Relaxed structures: Pm-3m TmTl(100) on Pnma Sr2Si(001)

6 cells of TmTl(100) on 2 of Sr2Si(001), with [011] along [010]; the film is strained by +2.9% and −2.3% in the plane and +0.0% along its normal. The learned potential PET-MAD placed the film on the substrate, for up to three pairs of terminations. DFT then relaxed up to 6 Å on each side of the interface, with the rest of the substrate held and the rest of the film rigid, and the same atoms of each slab alone.

The interface (20 Si, 40 Sr, 24 Tl and 24 Tm atoms), relaxed in r2SCAN+rVV10:
108
Lattice="5.1204 0 0 0 16.1815 0 0 0 51.2" pbc="T T F"
Sr 3.841 3.73 6.659
Sr 3.841 11.821 6.659
Sr 1.273 7.057 7.291
Sr 1.273 15.148 7.291
Si 1.279 2.076 7.44
Si 1.279 10.166 7.44
Sr 3.838 1.156 9.027
Sr 3.838 9.247 9.027
Si 3.834 6.065 9.08
Si 3.834 14.156 9.08
Sr 1.278 4.011 9.871
Sr 1.278 12.102 9.871
Sr 1.283 8.001 11.323
Sr 1.283 16.092 11.323
Si 3.84 2.051 12.032
Si 3.84 10.142 12.032
Sr 3.84 5.275 12.269
Sr 3.84 13.366 12.269
Sr 1.28 2.816 13.757
Sr 1.28 10.907 13.757
Si 1.28 6.04 13.994
Si 1.28 14.13 13.994
Sr 3.84 0.155 14.689
Sr 3.84 8.246 14.689
Sr 3.84 4.2 16.116
Sr 3.84 12.291 16.116
Si 1.28 1.994 16.811
Si 1.28 10.085 16.811
Sr 1.28 6.861 17.049
Sr 1.28 14.952 17.049
Sr 3.84 1.23 18.537
Sr 3.84 9.32 18.537
Si 3.84 6.096 18.774
Si 3.84 14.187 18.774
Sr 1.28 3.891 19.469
Sr 1.28 11.981 19.469
Sr 1.28 7.936 20.896
Sr 1.28 16.027 20.896
Si 3.84 2.051 21.591
Si 3.84 10.142 21.591
Sr 3.84 5.275 21.828
Sr 3.84 13.366 21.828
Sr 1.28 2.816 23.317
Sr 1.28 10.907 23.317
Si 1.28 6.04 23.554
Si 1.28 14.13 23.554
Sr 3.84 8.305 24.177
Sr 3.84 0.103 24.488
Sr 3.838 4.214 25.482
Sr 3.837 12.393 25.697
Si 1.275 9.961 26.233
Si 1.276 2.005 26.39
Sr 1.277 6.88 26.536
Sr 3.835 8.982 28.068
Sr 3.836 1.949 28.323
Sr 1.277 15.379 28.316
Si 3.837 5.893 28.365
Sr 1.276 4.27 28.749
Sr 1.274 11.393 28.922
Si 3.834 13.223 29.949
Tm 1.273 7.79 30.818
Tm 3.835 5.089 31.137
Tm 3.835 15.798 31.328
Tm 3.834 10.616 31.451
Tm 1.274 2.072 31.555
Tm 1.274 13.325 31.645
Tl 3.834 7.76 32.828
Tl 1.274 5.211 32.871
Tl 1.274 10.382 33.052
Tl 3.834 2.494 33.187
Tl 1.274 15.845 33.355
Tl 3.834 13.147 33.472
Tm 3.834 5.169 34.91
Tm 1.273 7.739 34.865
Tm 1.274 2.512 35.045
Tm 3.834 10.318 35.02
Tm 3.834 15.941 35.032
Tm 1.274 13.078 35.151
Tl 3.834 2.367 36.876
Tl 1.274 5.064 36.876
Tl 3.834 7.761 36.876
Tl 1.274 10.457 36.876
Tl 3.834 13.154 36.876
Tl 1.274 15.851 36.876
Tm 1.274 2.367 38.73
Tm 3.834 5.064 38.73
Tm 1.274 7.761 38.73
Tm 3.834 10.457 38.73
Tm 1.274 13.154 38.73
Tm 3.834 15.851 38.73
Tl 3.834 2.37 40.697
Tl 1.273 5.066 40.697
Tl 3.834 7.763 40.697
Tl 1.273 10.46 40.697
Tl 3.834 13.157 40.697
Tl 1.273 15.854 40.697
Tm 1.272 2.363 42.569
Tm 3.833 5.06 42.569
Tm 1.272 7.757 42.569
Tm 3.833 10.454 42.569
Tm 1.272 13.151 42.569
Tm 3.833 15.848 42.569
Tl 3.835 2.359 44.332
Tl 1.275 5.056 44.332
Tl 3.835 7.753 44.332
Tl 1.275 10.45 44.332
Tl 3.835 13.147 44.332
Tl 1.275 15.844 44.332

The strained slab of Pm-3m TmTl(100) alone (24 Tl and 24 Tm atoms), relaxed in r2SCAN+rVV10:
48
Lattice="5.1204 0 0 0 16.1815 0 0 0 26.88" pbc="T T F"
Tm 1.268 2.352 7.097
Tm 3.828 5.048 7.096
Tm 1.268 7.745 7.097
Tm 3.828 10.441 7.098
Tm 1.267 13.139 7.098
Tm 3.828 15.837 7.098
Tl 3.828 2.354 8.822
Tl 1.268 5.05 8.822
Tl 3.828 7.746 8.822
Tl 1.268 10.444 8.821
Tl 3.828 13.141 8.822
Tl 1.268 15.838 8.822
Tm 1.268 2.354 10.732
Tm 3.828 5.052 10.73
Tm 1.268 7.749 10.731
Tm 3.828 10.445 10.731
Tm 1.268 13.142 10.732
Tm 3.828 15.839 10.732
Tl 3.828 2.357 12.6
Tl 1.268 5.054 12.6
Tl 3.828 7.751 12.6
Tl 1.268 10.448 12.6
Tl 3.828 13.145 12.6
Tl 1.268 15.842 12.6
Tm 1.268 2.357 14.454
Tm 3.828 5.054 14.454
Tm 1.268 7.751 14.454
Tm 3.828 10.448 14.454
Tm 1.268 13.145 14.454
Tm 3.828 15.842 14.454
Tl 3.828 2.36 16.42
Tl 1.268 5.057 16.42
Tl 3.828 7.754 16.42
Tl 1.268 10.451 16.42
Tl 3.828 13.148 16.42
Tl 1.268 15.845 16.42
Tm 1.267 2.354 18.293
Tm 3.827 5.051 18.293
Tm 1.267 7.748 18.293
Tm 3.827 10.444 18.293
Tm 1.267 13.141 18.293
Tm 3.827 15.838 18.293
Tl 3.829 2.35 20.055
Tl 1.269 5.047 20.055
Tl 3.829 7.744 20.055
Tl 1.269 10.44 20.055
Tl 3.829 13.137 20.055
Tl 1.269 15.834 20.055

The interface (20 Si, 40 Sr, 24 Tl and 24 Tm atoms), relaxed in r2SCAN+rVV10:
108
Lattice="5.1204 0 0 0 16.1815 0 0 0 51.2" pbc="T T F"
Sr 3.841 3.73 6.742
Sr 3.841 11.821 6.742
Sr 1.273 7.057 7.374
Sr 1.273 15.148 7.374
Si 1.279 2.076 7.522
Si 1.279 10.166 7.522
Sr 3.838 1.156 9.11
Sr 3.838 9.247 9.11
Si 3.834 6.065 9.163
Si 3.834 14.156 9.163
Sr 1.278 4.011 9.954
Sr 1.278 12.102 9.954
Sr 1.283 8.001 11.406
Sr 1.283 16.092 11.406
Si 3.84 2.051 12.114
Si 3.84 10.142 12.114
Sr 3.84 5.275 12.351
Sr 3.84 13.366 12.351
Sr 1.28 2.816 13.84
Sr 1.28 10.907 13.84
Si 1.28 6.04 14.077
Si 1.28 14.13 14.077
Sr 3.84 0.155 14.772
Sr 3.84 8.246 14.772
Sr 3.84 4.2 16.199
Sr 3.84 12.291 16.199
Si 1.28 1.994 16.894
Si 1.28 10.085 16.894
Sr 1.28 6.861 17.131
Sr 1.28 14.952 17.131
Sr 3.84 1.23 18.62
Sr 3.84 9.32 18.62
Si 3.84 6.096 18.857
Si 3.84 14.187 18.857
Sr 1.28 3.891 19.552
Sr 1.28 11.981 19.552
Sr 1.28 7.936 20.979
Sr 1.28 16.027 20.979
Si 3.84 2.051 21.674
Si 3.84 10.142 21.674
Sr 3.84 5.275 21.911
Sr 3.84 13.366 21.911
Sr 1.28 2.816 23.4
Sr 1.28 10.907 23.4
Si 1.28 6.04 23.637
Si 1.28 14.13 23.637
Sr 3.836 0.138 24.318
Sr 3.844 8.248 24.354
Sr 3.842 4.109 25.673
Sr 3.83 12.15 25.832
Si 1.281 1.85 26.406
Si 1.276 10.162 26.495
Sr 1.287 7.054 26.661
Sr 1.269 14.893 26.709
Si 3.845 5.971 28.107
Sr 3.844 0.969 28.294
Sr 3.862 9.17 28.643
Si 3.82 13.985 28.584
Sr 1.274 4.047 28.732
Sr 1.287 12.049 29.045
Tl 1.409 15.124 30.457
Tl 3.905 6.398 30.789
Tl 1.346 9.374 31.131
Tl 3.878 12.125 31.14
Tl 3.945 1.872 31.375
Tl 1.388 4.068 31.789
Tm 3.97 14.938 32.351
Tm 3.912 9.476 32.842
Tm 1.357 6.899 32.873
Tm 1.386 1.249 32.961
Tm 1.339 12.341 32.973
Tm 3.941 4.368 33.283
Tl 1.374 14.909 34.706
Tl 3.939 1.367 34.777
Tl 3.923 7.026 34.849
Tl 1.359 9.609 34.777
Tl 3.914 12.345 34.771
Tl 1.374 4.158 34.967
Tm 1.367 1.492 36.679
Tm 3.928 4.189 36.679
Tm 1.367 6.886 36.679
Tm 3.928 9.583 36.679
Tm 1.367 12.28 36.679
Tm 3.928 14.977 36.679
Tl 3.928 1.492 38.533
Tl 1.367 4.189 38.533
Tl 3.928 6.886 38.533
Tl 1.367 9.583 38.533
Tl 3.928 12.28 38.533
Tl 1.367 14.977 38.533
Tm 1.367 1.488 40.455
Tm 3.927 4.185 40.455
Tm 1.367 6.882 40.455
Tm 3.927 9.579 40.455
Tm 1.367 12.276 40.455
Tm 3.927 14.973 40.455
Tl 3.925 1.484 42.489
Tl 1.365 4.181 42.489
Tl 3.925 6.878 42.489
Tl 1.365 9.575 42.489
Tl 3.925 12.272 42.489
Tl 1.365 14.969 42.489
Tm 1.365 1.475 44.276
Tm 3.925 4.171 44.276
Tm 1.365 6.868 44.276
Tm 3.925 9.565 44.276
Tm 1.365 12.262 44.276
Tm 3.925 14.959 44.276

The strained slab of Pm-3m TmTl(100) alone (24 Tl and 24 Tm atoms), relaxed in r2SCAN+rVV10:
48
Lattice="5.1204 0 0 0 16.1815 0 0 0 26.88" pbc="T T F"
Tl 3.927 1.487 6.954
Tl 1.365 4.232 6.954
Tl 3.928 6.88 6.953
Tl 1.365 9.626 6.954
Tl 3.927 12.272 6.956
Tl 1.366 15.019 6.952
Tm 1.367 1.524 8.702
Tm 3.925 4.197 8.702
Tm 1.367 6.918 8.7
Tm 3.925 9.589 8.702
Tm 1.366 12.312 8.703
Tm 3.926 14.983 8.698
Tl 3.927 1.506 10.553
Tl 1.365 4.216 10.553
Tl 3.926 6.9 10.553
Tl 1.365 9.609 10.553
Tl 3.926 12.295 10.554
Tl 1.367 15.004 10.552
Tm 1.366 1.513 12.445
Tm 3.926 4.21 12.445
Tm 1.366 6.906 12.445
Tm 3.926 9.603 12.445
Tm 1.366 12.3 12.445
Tm 3.926 14.997 12.445
Tl 3.926 1.513 14.298
Tl 1.366 4.21 14.298
Tl 3.926 6.906 14.298
Tl 1.366 9.603 14.298
Tl 3.926 12.3 14.298
Tl 1.366 14.997 14.298
Tm 1.366 1.509 16.22
Tm 3.926 4.206 16.22
Tm 1.366 6.902 16.22
Tm 3.926 9.599 16.22
Tm 1.366 12.296 16.22
Tm 3.926 14.993 16.22
Tl 3.924 1.504 18.255
Tl 1.364 4.201 18.255
Tl 3.924 6.898 18.255
Tl 1.364 9.595 18.255
Tl 3.924 12.292 18.255
Tl 1.364 14.989 18.255
Tm 1.364 1.495 20.041
Tm 3.924 4.192 20.041
Tm 1.364 6.889 20.041
Tm 3.924 9.586 20.041
Tm 1.364 12.283 20.041
Tm 3.924 14.979 20.041
